Relaxed point defects in CaTbAlTe4 (Pnma)

Each is one defect in a periodic cell, named by the atoms that it adds and removes. Nearby atoms may have rearranged, and its site needn't be the most stable one. Unless it was free, the lattice is the bulk crystal's, which may come from another functional.

One interstitial Al atom (Al9Ca8Tb8Te32, charge +2, atomic moments summing to 0.5 μB), relaxed in r2SCAN+rVV10:
57
Lattice="0 8.8649 -7.1901 0 8.8649 7.1901 15.1981 0 0" pbc="T T T"
Al 12.64 9.03 -6.194
Te 6.194 6.66 -5.272
Te 2.726 8.996 -5.348
Te 10.101 9.078 -5.319
Te 14.047 11.071 -5.311
Al 1.436 10.974 -4.264
Ca 7.627 4.44 -3.594
Tb 3.622 6.539 -3.63
Ca 7.582 13.3 -3.575
Ca 7.421 8.894 -3.462
Tb 11.465 11.174 -3.401
Al 13.827 6.721 -2.885
Te 1.059 6.714 -1.987
Te 12.546 4.672 -1.857
Te 5.032 4.551 -1.772
Te 12.577 8.769 -1.814
Te 8.932 11.083 -1.844
Te 4.968 13.45 -1.778
Te 12.57 13.513 -1.825
Te 1.49 2.29 -1.729
Te 8.65 6.674 -1.663
Te 4.871 8.617 -1.712
Te 1.393 11.03 -1.712
Te 8.614 15.539 -1.659
Al 6.239 6.619 -0.661
Al 6.191 15.508 -0.659
Tb 4.059 2.218 -0.055
Ca -0.001 4.477 -0.129
Ca 15.188 13.226 -0.054
Tb 11.149 6.709 0.035
Ca 15.193 8.862 0.035
Tb 4.015 11.064 -0.049
Tb 11.103 15.503 -0.017
Al 8.936 2.348 0.647
Al 8.943 11.09 0.731
Te 6.554 2.2 1.664
Te 13.755 6.615 1.651
Te 6.516 11.097 1.683
Te 13.854 15.584 1.672
Te 2.519 4.212 1.791
Te 10.23 4.306 1.798
Te 2.618 9.012 1.812
Te 10.219 9.045 1.83
Te 2.592 13.132 1.754
Te 10.227 13.165 1.767
Te 6.218 6.624 1.9
Te 14.145 11.108 1.962
Al 1.393 11.071 2.89
Tb 3.651 6.611 3.487
Ca 7.556 8.881 3.602
Tb 11.601 11.15 3.603
Al 13.906 6.604 4.207
Te 1.118 6.447 5.144
Te 9.062 11.064 5.289
Te 4.934 8.676 5.405
Te 12.754 8.754 5.378
Ca 0.451 8.746 6.977

Te in place of one Ca atom (Al8Ca7Tb8Te33, charge -2), loosely relaxed in r2SCAN+rVV10:
56
Lattice="0 8.8649 -7.1901 0 8.8649 7.1901 15.1981 0 0" pbc="T T T"
Te 10.235 9.082 -5.415
Te 6.185 6.672 -5.3
Te 2.641 9.066 -5.326
Te 14.178 11.183 -5.077
Al 1.415 11.111 -4.228
Tb 3.595 6.74 -3.66
Ca 7.585 8.924 -3.666
Ca 7.58 4.455 -3.604
Tb 11.655 11.138 -3.57
Al 13.861 6.653 -2.534
Te 9.004 11.109 -1.968
Te 4.981 4.641 -1.776
Te 1.152 6.609 -1.805
Te 5.023 8.749 -1.765
Te 5.023 13.503 -1.771
Te 12.615 13.464 -1.802
Te 8.684 6.703 -1.724
Te 12.603 8.781 -1.714
Te 8.735 15.542 -1.657
Te 12.566 4.515 -1.619
Te 1.423 11.157 -1.638
Al 6.271 6.676 -0.701
Al 6.321 15.544 -0.69
Tb 3.936 2.156 -0.094
Ca 0.066 13.592 -0.055
Ca 0.065 4.288 0.034
Tb 3.989 11.144 -0.033
Tb 11.395 15.627 0.049
Tb 11.173 6.687 0.055
Ca 0.088 8.873 0.054
Te 14.092 16.776 0.37
Al 8.993 2.259 0.648
Al 8.876 11.136 0.596
Te 6.554 2.279 1.576
Te 13.786 6.602 1.584
Te 10.179 9.125 1.672
Te 6.499 11.085 1.679
Te 10.105 13.184 1.677
Te 2.714 4.242 1.781
Te 10.205 4.315 1.798
Te 2.687 9.106 1.84
Te 6.263 6.705 1.87
Te 14.208 11.082 1.879
Te 2.609 13.192 1.86
Te 13.528 14.834 2.225
Al 1.385 11.121 3.009
Tb 3.653 6.658 3.493
Tb 11.638 11.195 3.497
Ca 7.606 4.477 3.582
Ca 7.684 8.893 3.607
Al 13.833 6.64 4.181
Te 1.119 6.57 4.888
Te 12.348 8.664 4.92
Te 9.077 11.153 5.257
Te 5.064 8.711 5.376
Te 1.341 10.844 5.548

Te in place of one Ca atom (Al8Ca7Tb8Te33, charge -4), loosely relaxed in r2SCAN+rVV10:
56
Lattice="0 8.8649 -7.1901 0 8.8649 7.1901 15.1981 0 0" pbc="T T T"
Te 10.303 9.142 -5.456
Te 6.129 6.676 -5.341
Te 2.717 9.101 -5.305
Te 14.224 11.083 -5.114
Al 1.433 11.117 -4.196
Tb 3.568 6.737 -3.661
Ca 7.657 8.859 -3.729
Tb 11.717 11.186 -3.532
Al 13.73 6.446 -2.621
Te 8.967 11.086 -2.067
Te 1.067 6.541 -1.938
Te 12.613 13.544 -1.851
Te 4.973 4.682 -1.755
Te 5.074 8.74 -1.799
Te 12.629 8.702 -1.794
Te 5.054 13.451 -1.785
Te 8.774 6.677 -1.724
Te 8.744 15.519 -1.685
Te 1.357 2.073 -1.639
Te 1.367 11.103 -1.6
Te 12.613 4.418 -1.279
Al 6.364 6.689 -0.721
Al 6.34 15.516 -0.734
Tb 3.97 2.129 -0.146
Tb 3.944 11.108 -0.051
Ca 0.064 8.75 0.035
Tb 11.545 15.743 -0.032
Ca 15.092 13.587 0.144
Ca 0.101 4.411 0.217
Tb 11.333 6.754 0.211
Te 14.425 16.631 0.156
Al 8.73 11.139 0.487
Al 9.048 2.307 0.607
Te 6.596 2.246 1.524
Te 9.792 13.285 1.463
Te 10.224 9.312 1.574
Te 6.408 11.008 1.697
Te 2.82 4.191 1.788
Te 10.207 4.348 1.831
Te 2.671 9.062 1.842
Te 2.611 13.177 1.847
Te 6.318 6.73 1.852
Te 13.818 6.704 1.868
Te 14.235 10.936 1.877
Te 12.848 14.373 2.387
Al 1.383 11.108 3.001
Tb 11.627 11.619 3.401
Ca 7.597 4.468 3.54
Tb 3.687 6.646 3.492
Ca 7.837 8.895 3.579
Ca 7.504 13.335 3.553
Al 13.964 7.079 4.762
Te 12.038 8.884 4.844
Te 1.249 6.207 4.855
Te 9.053 11.262 5.209
Te 5.135 8.714 5.325

Te in place of one Ca atom (Al8Ca7Tb8Te33, charge -1, atomic moments summing to 0.6 μB), loosely relaxed in r2SCAN+rVV10:
56
Lattice="0 8.8649 -7.1901 0 8.8649 7.1901 15.1981 0 0" pbc="T T T"
Te 10.253 9.086 -5.429
Te 6.184 6.673 -5.29
Te 2.686 9.042 -5.33
Te 14.154 11.017 -5.16
Al 1.406 11.039 -4.248
Ca 7.596 8.904 -3.655
Ca 7.581 4.463 -3.612
Tb 3.615 6.718 -3.641
Tb 11.623 11.149 -3.564
Al 13.906 6.676 -2.561
Te 9.004 11.116 -1.985
Te 4.981 4.631 -1.758
Te 1.168 6.594 -1.783
Te 5.026 8.744 -1.763
Te 5.01 13.511 -1.76
Te 12.645 13.484 -1.801
Te 12.548 4.569 -1.707
Te 8.665 6.688 -1.694
Te 12.619 8.784 -1.735
Te 1.436 11.073 -1.663
Te 8.738 15.548 -1.649
Al 6.252 6.676 -0.675
Al 6.32 15.551 -0.679
Tb 3.94 2.187 -0.054
Ca 0.097 13.386 -0.062
Ca 0.025 4.252 -0.012
Tb 11.16 6.705 0.042
Tb 4.007 11.128 -0.031
Tb 11.445 15.698 -0.003
Ca 0.072 8.861 0.084
Te 14.317 16.905 0.418
Al 8.993 2.271 0.638
Al 8.889 11.175 0.579
Te 6.564 2.264 1.59
Te 13.788 6.543 1.574
Te 10.163 9.143 1.639
Te 10.117 13.241 1.644
Te 6.514 11.096 1.663
Te 2.618 4.257 1.835
Te 10.217 4.323 1.784
Te 6.206 6.703 1.9
Te 2.673 9.097 1.856
Te 14.201 11.096 1.924
Te 2.615 13.172 1.866
Te 13.587 14.925 2.14
Al 1.396 11.118 3.034
Tb 3.622 6.674 3.546
Tb 11.579 11.209 3.469
Ca 7.601 4.485 3.58
Ca 7.671 8.892 3.603
Al 13.799 6.673 4.147
Te 12.306 8.684 4.885
Te 1.037 6.639 5.059
Te 9.061 11.16 5.249
Te 5.05 8.721 5.397
Te 1.344 10.816 5.573

Te in place of one Ca atom (Al8Ca7Tb8Te33, charge -3, atomic moments summing to 0.6 μB), loosely relaxed in r2SCAN+rVV10:
56
Lattice="0 8.8649 -7.1901 0 8.8649 7.1901 15.1981 0 0" pbc="T T T"
Te 10.273 9.131 -5.46
Te 6.162 6.668 -5.322
Te 2.662 9.067 -5.331
Te 14.207 11.117 -5.106
Al 1.423 11.094 -4.202
Tb 3.584 6.732 -3.671
Ca 7.643 8.874 -3.699
Ca 7.517 4.454 -3.599
Tb 11.688 11.148 -3.557
Al 13.75 6.495 -2.615
Te 8.994 11.071 -2.003
Te 1.08 6.538 -1.936
Te 4.966 4.67 -1.753
Te 5.054 8.741 -1.794
Te 12.617 8.713 -1.77
Te 5.046 13.472 -1.774
Te 12.585 13.522 -1.846
Te 1.354 2.052 -1.651
Te 8.75 6.681 -1.701
Te 8.738 15.524 -1.707
Te 1.372 11.116 -1.609
Te 12.599 4.469 -1.31
Al 6.331 6.686 -0.708
Al 6.339 15.526 -0.714
Tb 3.953 2.135 -0.124
Tb 3.957 11.115 -0.056
Ca 0.094 8.75 0.018
Tb 11.424 15.684 -0.009
Ca 15.121 13.574 0.064
Te 14.192 16.779 0.081
Ca 0.118 4.378 0.168
Tb 11.269 6.765 0.207
Al 9.031 2.307 0.592
Al 8.786 11.114 0.557
Te 6.588 2.235 1.526
Te 9.844 13.282 1.518
Te 10.279 9.286 1.7
Te 6.432 11.024 1.694
Te 2.793 4.194 1.812
Te 10.2 4.335 1.829
Te 13.818 6.662 1.813
Te 2.685 9.071 1.839
Te 14.25 10.937 1.842
Te 2.601 13.189 1.825
Te 6.311 6.706 1.864
Te 13.023 14.434 2.322
Al 1.395 11.118 2.99
Tb 11.719 11.68 3.392
Tb 3.686 6.654 3.49
Ca 7.593 4.434 3.558
Ca 7.767 8.907 3.588
Al 13.916 6.895 4.557
Te 1.239 6.327 4.932
Te 12.234 8.904 4.927
Te 9.119 11.226 5.197
Te 5.114 8.71 5.351

Te in place of one Tb atom (Al8Ca8Tb7Te33, charge -1), loosely relaxed in r2SCAN+rVV10:
56
Lattice="0 8.8649 -7.1901 0 8.8649 7.1901 15.1981 0 0" pbc="T T T"
Ca 0.011 8.867 -7.12
Te 13.654 6.734 -5.455
Te 10.231 9.043 -5.454
Te 6.16 6.59 -5.337
Te 2.62 9.012 -5.269
Te 14.213 11.122 -5.139
Al 1.461 11.103 -4.18
Ca 7.635 8.734 -3.611
Tb 11.617 11.058 -3.567
Tb 3.67 6.578 -3.51
Al 13.925 6.656 -2.878
Te 9.031 11.025 -1.948
Te 4.959 13.477 -1.933
Te 12.528 13.508 -1.877
Te 5.037 4.375 -1.811
Te 12.646 4.586 -1.821
Te 1.103 6.759 -1.793
Te 5.16 8.499 -1.806
Te 12.636 8.714 -1.793
Te 8.758 6.492 -1.69
Te 8.633 15.487 -1.694
Te 1.403 2.195 -1.641
Te 1.424 11.224 -1.584
Al 6.293 6.459 -0.772
Al 6.201 15.452 -0.705
Te 3.994 11.321 -0.12
Tb 3.98 2.144 0.011
Ca 0.039 4.445 0.032
Tb 11.232 6.645 0.021
Ca 15.038 13.381 0.038
Tb 11.146 15.522 0.014
Ca 0.041 8.938 0.08
Al 8.94 2.201 0.628
Al 8.922 11.044 0.624
Te 6.503 11.06 1.596
Te 6.547 2.139 1.658
Te 10.236 4.228 1.727
Te 13.797 6.67 1.696
Te 10.216 13.09 1.71
Te 2.655 4.279 1.83
Te 6.172 6.576 1.84
Te 10.197 9.01 1.757
Te 2.719 9.319 1.801
Te 14.092 11.074 1.983
Te 2.11 13.559 2.044
Al 1.331 11.294 2.966
Tb 3.568 6.772 3.449
Ca 7.619 4.385 3.547
Ca 7.553 8.819 3.522
Ca 7.601 13.247 3.514
Tb 11.574 11.083 3.629
Al 13.839 6.694 4.266
Te 1.06 6.682 5.235
Te 8.985 11.022 5.242
Te 4.981 8.677 5.405
Te 12.588 8.726 5.396

Te in place of one Tb atom (Al8Ca8Tb7Te33, charge -3), loosely relaxed in r2SCAN+rVV10:
56
Lattice="0 8.8649 -7.1901 0 8.8649 7.1901 15.1981 0 0" pbc="T T T"
Te 2.641 9.008 -5.445
Te 6.293 6.74 -5.267
Te 10.308 9.094 -5.234
Al 1.177 11.097 -4.884
Tb 3.742 6.691 -3.553
Ca 7.634 8.879 -3.418
Tb 12.014 11.094 -3.4
Ca 7.62 13.278 -3.412
Al 13.898 6.734 -2.887
Te 0.011 11.219 -2.667
Te 1.12 6.897 -1.931
Te 9.255 11.078 -1.859
Te 1.128 15.318 -1.926
Te 5.098 4.54 -1.773
Te 12.629 4.663 -1.834
Te 1.518 2.209 -1.656
Te 12.505 8.605 -1.655
Te 8.738 6.55 -1.628
Te 5.058 8.686 -1.648
Te 5.033 13.474 -1.646
Te 12.479 13.58 -1.632
Te 8.729 15.609 -1.623
Te 2.027 10.988 -0.855
Al 6.286 6.639 -0.674
Al 6.272 15.518 -0.677
Ca 0.13 4.564 -0.179
Tb 4.107 2.216 -0.043
Tb 11.177 6.555 0.176
Ca 0.062 8.909 0.187
Ca 0.141 13.231 0.157
Tb 11.162 15.624 0.185
Al 8.963 11.075 0.722
Al 9.028 2.222 0.786
Te 13.907 2.239 1.28
Te 6.56 11.076 1.577
Te 6.596 2.215 1.746
Te 2.662 4.311 1.72
Te 13.827 6.553 1.744
Te 13.831 15.576 1.726
Te 10.312 9.03 1.821
Te 10.307 13.126 1.808
Te 6.302 6.561 1.925
Te 10.293 4.221 1.954
Te 2.664 8.923 2.019
Te 14.201 11.098 2.131
Te 2.655 13.266 2.058
Al 1.552 11.085 2.932
Ca 7.631 8.931 3.526
Ca 7.629 13.231 3.518
Tb 3.742 6.615 3.628
Tb 11.643 11.089 3.7
Al 13.895 6.565 4.321
Te 12.618 8.638 5.355
Te 5.091 8.76 5.415
Te 9.081 11.085 5.384
Ca 0.1 8.752 7.039

Te in place of one Tb atom (Al8Ca8Tb7Te33, charge -2, atomic moments summing to 0.6 μB), loosely relaxed in r2SCAN+rVV10:
56
Lattice="0 8.8649 -7.1901 0 8.8649 7.1901 15.1981 0 0" pbc="T T T"
Te 2.657 8.997 -5.425
Te 10.241 9.047 -5.37
Te 6.259 6.719 -5.29
Al 1.287 11.081 -4.661
Tb 3.766 6.727 -3.517
Ca 7.623 8.865 -3.488
Tb 11.694 11.089 -3.525
Ca 7.629 13.305 -3.493
Al 13.909 6.686 -2.909
Te 0.477 11.078 -2.245
Te 1.126 6.807 -1.911
Te 9.137 11.086 -1.871
Te 5.083 4.544 -1.775
Te 12.646 4.627 -1.822
Te 12.555 8.657 -1.788
Te 12.555 13.512 -1.789
Te 8.734 6.559 -1.666
Te 5.084 8.702 -1.66
Te 5.084 13.464 -1.672
Te 8.733 15.614 -1.669
Te 1.462 2.217 -1.635
Al 6.295 6.635 -0.69
Al 6.292 15.53 -0.694
Te 2.46 11.095 -0.389
Ca 0.088 4.526 -0.077
Tb 4.078 2.219 -0.045
Tb 11.205 6.633 0.072
Ca 0.089 8.93 0.128
Ca 0.092 13.239 0.123
Tb 11.206 15.549 0.069
Al 8.979 2.219 0.699
Al 8.91 11.086 0.726
Te 14.008 2.22 1.59
Te 6.508 11.085 1.578
Te 6.574 2.218 1.715
Te 13.81 6.634 1.703
Te 13.811 15.53 1.704
Te 2.665 4.301 1.769
Te 10.242 4.256 1.814
Te 10.282 9.042 1.78
Te 10.286 13.129 1.77
Te 6.263 6.583 1.903
Te 14.153 11.084 2.045
Te 2.58 8.89 2.078
Te 2.559 13.296 2.097
Al 1.443 11.086 2.957
Ca 7.605 8.929 3.494
Ca 7.61 13.241 3.495
Tb 3.763 6.578 3.673
Tb 11.613 11.092 3.665
Al 13.906 6.62 4.279
Te 1.123 6.504 5.275
Te 9.046 11.082 5.311
Te 12.646 8.68 5.357
Te 5.078 8.761 5.416
Ca 0.079 8.778 7.113

Te in place of one Tb atom (Al8Ca8Tb7Te33, charge -4, atomic moments summing to 0.5 μB), relaxed in r2SCAN+rVV10:
56
Lattice="0 8.8649 -7.1901 0 8.8649 7.1901 15.1981 0 0" pbc="T T T"
Te 10.21 9.079 -5.458
Te 2.522 8.91 -5.412
Te 6.227 6.723 -5.281
Te 14.207 11.224 -5.235
Al 1.37 10.886 -4.047
Ca 7.576 8.917 -3.555
Tb 11.635 11.139 -3.639
Tb 3.653 6.684 -3.54
Ca 7.503 13.342 -3.526
Al 13.687 6.636 -3.095
Te 0.87 6.703 -2.226
Te 12.562 8.725 -1.906
Te 9.104 11.15 -1.928
Te 12.583 13.525 -1.882
Te 12.647 4.603 -1.774
Te 5.035 8.8 -1.786
Te 4.942 13.565 -1.763
Te 5.02 4.556 -1.746
Te 8.66 6.63 -1.717
Te 1.352 2.439 -1.563
Te 1.57 11.024 -1.534
Al 6.182 6.736 -0.742
Al 6.201 15.515 -0.686
Ca 0.065 13.272 -0.081
Tb 11.135 15.563 -0.058
Ca 15.163 0.109 -0.03
Tb 3.938 2.196 0.042
Tb 11.157 6.696 -0.047
Ca 0.09 8.852 -0.028
Ca 0.4 4.771 0.254
Al 8.951 2.26 0.619
Al 8.951 11.162 0.674
Te 2.48 7.154 0.786
Te 6.559 11.178 1.502
Te 13.699 15.54 1.523
Te 6.564 2.261 1.64
Te 10.18 4.312 1.739
Te 13.63 6.729 1.683
Te 10.285 9.109 1.725
Te 10.278 13.213 1.746
Te 2.514 13.491 1.776
Te 6.335 6.681 1.85
Te 14.268 11.073 2.011
Te 2.831 3.963 2.183
Te 3.23 9.711 2.285
Al 1.504 11.453 3.017
Tb 3.664 6.825 3.473
Ca 7.56 9.009 3.475
Ca 7.562 13.282 3.499
Tb 11.675 11.176 3.576
Al 13.854 6.736 4.243
Te 1.056 6.746 5.213
Te 9.07 11.13 5.233
Te 12.56 8.777 5.338
Te 8.651 6.763 5.471
Te 5.091 8.805 5.497

Te in place of one Al atom (Al7Ca8Tb8Te33, charge +3), relaxed in r2SCAN+rVV10:
56
Lattice="0 8.8649 -7.1901 0 8.8649 7.1901 15.1981 0 0" pbc="T T T"
Te 13.754 6.778 -5.494
Te 2.835 8.96 -5.449
Te 10.269 9.067 -5.411
Te 6.051 6.703 -5.3
Te 1.297 11.08 -4.251
Ca 7.659 4.492 -3.608
Ca 7.612 8.858 -3.623
Tb 3.549 6.539 -3.548
Tb 11.463 11.085 -3.402
Al 13.765 6.674 -2.932
Te 1.012 6.756 -1.984
Te 8.894 11.083 -1.869
Te 5.032 4.611 -1.764
Te 12.572 4.606 -1.821
Te 4.949 8.712 -1.843
Te 12.566 8.722 -1.787
Te 4.958 13.444 -1.838
Te 12.559 13.442 -1.777
Te 1.512 2.219 -1.69
Te 8.635 6.688 -1.629
Te 8.635 15.48 -1.628
Te 1.39 11.081 -1.48
Al 6.22 6.724 -0.679
Al 6.22 15.437 -0.675
Tb 4.168 2.219 -0.148
Ca 0.04 4.469 -0.119
Tb 11.167 6.647 0.046
Tb 4.2 11.074 -0.017
Tb 11.169 15.536 0.047
Ca 15.087 8.791 0.115
Ca 15.091 13.374 0.115
Al 9.013 2.218 0.623
Al 8.999 11.084 0.7
Te 6.595 2.216 1.626
Te 2.832 4.34 1.741
Te 13.752 6.524 1.695
Te 2.641 9.042 1.742
Te 6.584 11.076 1.739
Te 2.653 13.113 1.744
Te 13.911 2.22 1.797
Te 10.279 4.232 1.768
Te 10.243 9.025 1.783
Te 10.244 13.142 1.775
Te 6.046 6.588 1.888
Te 14.182 11.087 2.006
Al 1.435 11.079 2.908
Ca 7.62 4.44 3.565
Tb 3.552 6.745 3.647
Ca 7.653 8.806 3.589
Tb 11.599 11.089 3.639
Al 13.758 6.62 4.257
Te 1.007 6.54 5.203
Te 9.011 11.082 5.248
Te 5.014 8.681 5.436
Te 12.573 8.694 5.363
Ca 0.043 8.832 7.067

Te in place of one Al atom (Al7Ca8Tb8Te33, charge +1), relaxed in r2SCAN+rVV10:
56
Lattice="0 8.8649 -7.1901 0 8.8649 7.1901 15.1981 0 0" pbc="T T T"
Te 2.741 8.842 -5.623
Te 10.224 9.045 -5.404
Te 6.161 6.637 -5.285
Te 1.328 11.06 -4.247
Ca 7.653 4.456 -3.594
Tb 3.609 6.609 -3.593
Ca 7.591 8.857 -3.616
Tb 11.517 11.087 -3.466
Al 13.81 6.688 -2.92
Te 1.05 6.739 -1.972
Te 8.94 11.082 -1.89
Te 5.04 4.601 -1.788
Te 12.569 4.623 -1.843
Te 4.967 8.723 -1.791
Te 12.589 8.733 -1.782
Te 4.974 13.436 -1.789
Te 12.585 13.433 -1.775
Te 1.462 2.221 -1.691
Te 8.653 6.679 -1.64
Te 8.653 15.486 -1.643
Te 1.371 11.094 -1.403
Al 6.233 6.683 -0.669
Al 6.236 15.475 -0.666
Tb 4.079 2.212 -0.11
Ca 0.011 4.466 -0.109
Tb 11.178 6.649 0.04
Tb 4.085 11.078 0.028
Tb 11.177 15.53 0.039
Ca 15.141 8.805 0.127
Ca 15.141 13.372 0.136
Al 8.968 2.218 0.669
Al 8.975 11.085 0.684
Te 6.541 2.216 1.649
Te 2.736 4.425 1.602
Te 13.913 2.22 1.73
Te 13.754 6.55 1.7
Te 6.568 11.079 1.709
Te 13.747 15.626 1.702
Te 10.227 4.256 1.778
Te 2.628 9.021 1.832
Te 10.24 9.037 1.768
Te 2.636 13.133 1.835
Te 10.238 13.134 1.765
Te 6.16 6.658 1.903
Te 14.14 11.087 1.997
Al 1.382 11.077 2.925
Ca 7.595 4.441 3.572
Tb 3.613 6.684 3.602
Ca 7.655 8.839 3.592
Tb 11.589 11.09 3.643
Al 13.81 6.608 4.267
Te 1.048 6.56 5.216
Te 12.568 8.676 5.335
Te 9.022 11.08 5.288
Te 5.041 8.694 5.4
Ca 0.004 8.838 7.071

Te in place of one Al atom (Al7Ca8Tb8Te33, charge +2, atomic moments summing to 0.6 μB), relaxed in r2SCAN+rVV10:
56
Lattice="0 8.8649 -7.1901 0 8.8649 7.1901 15.1981 0 0" pbc="T T T"
Te 13.751 6.776 -5.493
Te 2.768 8.908 -5.543
Te 10.247 9.053 -5.405
Te 6.117 6.653 -5.288
Te 1.309 11.068 -4.245
Ca 7.658 4.47 -3.594
Tb 3.589 6.576 -3.572
Ca 7.599 8.856 -3.623
Tb 11.48 11.086 -3.429
Al 13.79 6.685 -2.929
Te 1.036 6.755 -1.985
Te 8.912 11.082 -1.88
Te 5.031 4.617 -1.763
Te 12.566 4.619 -1.838
Te 4.959 8.722 -1.814
Te 12.58 8.728 -1.784
Te 4.966 13.435 -1.814
Te 12.576 13.436 -1.775
Te 1.486 2.218 -1.692
Te 8.649 6.686 -1.637
Te 8.649 15.48 -1.636
Te 1.378 11.089 -1.44
Al 6.236 6.711 -0.67
Al 6.236 15.446 -0.666
Tb 4.135 2.215 -0.144
Ca 0.021 4.471 -0.128
Tb 11.171 6.65 0.044
Tb 4.148 11.075 0.014
Tb 11.173 15.532 0.043
Ca 15.115 8.792 0.126
Ca 15.118 13.382 0.13
Al 8.991 2.217 0.65
Al 8.987 11.084 0.692
Te 6.566 2.217 1.637
Te 2.77 4.372 1.665
Te 13.753 6.532 1.695
Te 6.579 11.077 1.729
Te 13.92 2.224 1.768
Te 10.256 4.244 1.772
Te 2.634 9.032 1.792
Te 10.239 9.03 1.776
Te 2.644 13.121 1.795
Te 10.24 13.139 1.768
Te 6.113 6.639 1.9
Te 14.155 11.085 1.991
Al 1.397 11.077 2.917
Ca 7.607 4.443 3.565
Tb 3.59 6.712 3.622
Ca 7.654 8.824 3.598
Tb 11.591 11.09 3.639
Al 13.784 6.611 4.259
Te 1.029 6.549 5.202
Te 12.565 8.682 5.341
Te 9.018 11.077 5.273
Te 5.022 8.676 5.432
Ca 0.014 8.835 7.056

Ca in place of one Te atom (Al8Ca9Tb8Te31, charge +2), loosely relaxed in r2SCAN+rVV10:
56
Lattice="0 8.8649 -7.1901 0 8.8649 7.1901 15.1981 0 0" pbc="T T T"
Ca 15.124 8.914 -7.142
Te 10.186 9.025 -5.396
Te 2.55 9.082 -5.328
Te 6.1 6.62 -5.247
Te 14.103 11.092 -5.14
Tb 3.487 6.659 -3.657
Ca 7.612 8.821 -3.61
Al 1.11 11.041 -3.642
Ca 4.2 11.065 -3.595
Ca 7.614 4.474 -3.528
Tb 11.549 11.096 -3.535
Al 13.772 6.655 -2.903
Te 1.003 6.688 -1.919
Te 8.927 11.074 -1.904
Te 4.92 4.633 -1.788
Te 12.542 4.601 -1.797
Te 12.52 8.711 -1.809
Te 12.539 13.469 -1.807
Te 1.301 2.233 -1.719
Te 4.904 8.728 -1.686
Te 4.891 13.415 -1.688
Te 8.605 6.691 -1.59
Te 8.594 15.452 -1.584
Al 6.213 6.585 -0.608
Al 6.193 15.561 -0.615
Tb 3.87 2.213 -0.171
Ca 15.091 8.856 -0.009
Ca 15.099 13.368 0.019
Ca 15.136 4.418 0.063
Tb 11.173 6.662 0.063
Tb 11.169 15.522 0.05
Tb 4.137 11.065 0.26
Al 9.027 2.22 0.668
Al 8.997 11.083 0.668
Te 6.502 2.203 1.559
Te 13.743 6.66 1.709
Te 13.729 15.549 1.713
Te 10.173 4.287 1.798
Te 2.494 9.022 1.787
Te 10.195 9.03 1.796
Te 6.595 11.072 1.779
Te 2.518 13.129 1.783
Te 10.187 13.145 1.787
Te 2.558 4.192 1.869
Te 14.071 11.106 1.853
Te 6.11 6.667 1.95
Al 1.255 11.082 2.901
Tb 3.492 6.616 3.528
Ca 7.599 4.454 3.587
Tb 11.578 11.097 3.644
Ca 7.621 8.811 3.669
Al 13.784 6.666 4.283
Te 1.012 6.647 5.274
Te 8.995 11.079 5.302
Te 4.91 8.658 5.39
Te 12.539 8.713 5.381

Ca in place of one Te atom (Al8Ca9Tb8Te31, charge +4), relaxed in r2SCAN+rVV10:
56
Lattice="0 8.8649 -7.1901 0 8.8649 7.1901 15.1981 0 0" pbc="T T T"
Te 13.707 6.842 -5.441
Te 2.618 9.07 -5.407
Te 10.218 9.031 -5.34
Te 6.05 6.634 -5.198
Al 1.08 11.085 -4.924
Tb 3.478 6.6 -3.57
Ca 7.627 8.817 -3.606
Ca 4.322 11.081 -3.648
Ca 7.684 4.53 -3.485
Tb 11.468 11.095 -3.408
Al 13.718 6.771 -2.881
Te 12.458 4.699 -1.864
Te 0.971 6.853 -1.928
Te 8.853 11.081 -1.869
Te 0.969 15.278 -1.92
Te 1.397 2.22 -1.697
Te 4.964 4.697 -1.747
Te 4.861 8.784 -1.684
Te 12.544 8.8 -1.687
Te 4.859 13.376 -1.674
Te 12.529 13.384 -1.679
Te 8.589 6.751 -1.531
Te 8.585 15.416 -1.53
Al 6.21 6.688 -0.556
Al 6.207 15.478 -0.557
Tb 4.072 2.213 -0.3
Ca 15.07 4.48 -0.19
Tb 11.147 6.682 0.107
Tb 11.142 15.516 0.105
Ca 15.012 8.745 0.239
Ca 14.995 13.41 0.262
Tb 4.265 11.07 0.379
Al 9.109 2.23 0.697
Al 9.023 11.087 0.702
Te 6.561 2.217 1.556
Te 13.865 2.21 1.725
Te 13.714 6.469 1.749
Te 2.621 4.23 1.765
Te 10.216 4.29 1.847
Te 2.534 9.023 1.804
Te 10.214 9.039 1.832
Te 2.542 13.126 1.803
Te 10.215 13.138 1.821
Te 6.665 11.085 1.906
Te 6.053 6.67 1.995
Te 14.079 11.069 1.986
Al 1.298 11.076 2.924
Ca 7.626 4.483 3.585
Tb 3.474 6.68 3.621
Ca 7.677 8.776 3.713
Tb 11.55 11.095 3.702
Al 13.719 6.535 4.309
Te 12.47 8.617 5.323
Te 8.983 11.086 5.345
Te 4.949 8.597 5.438
Ca 15.09 8.809 6.993
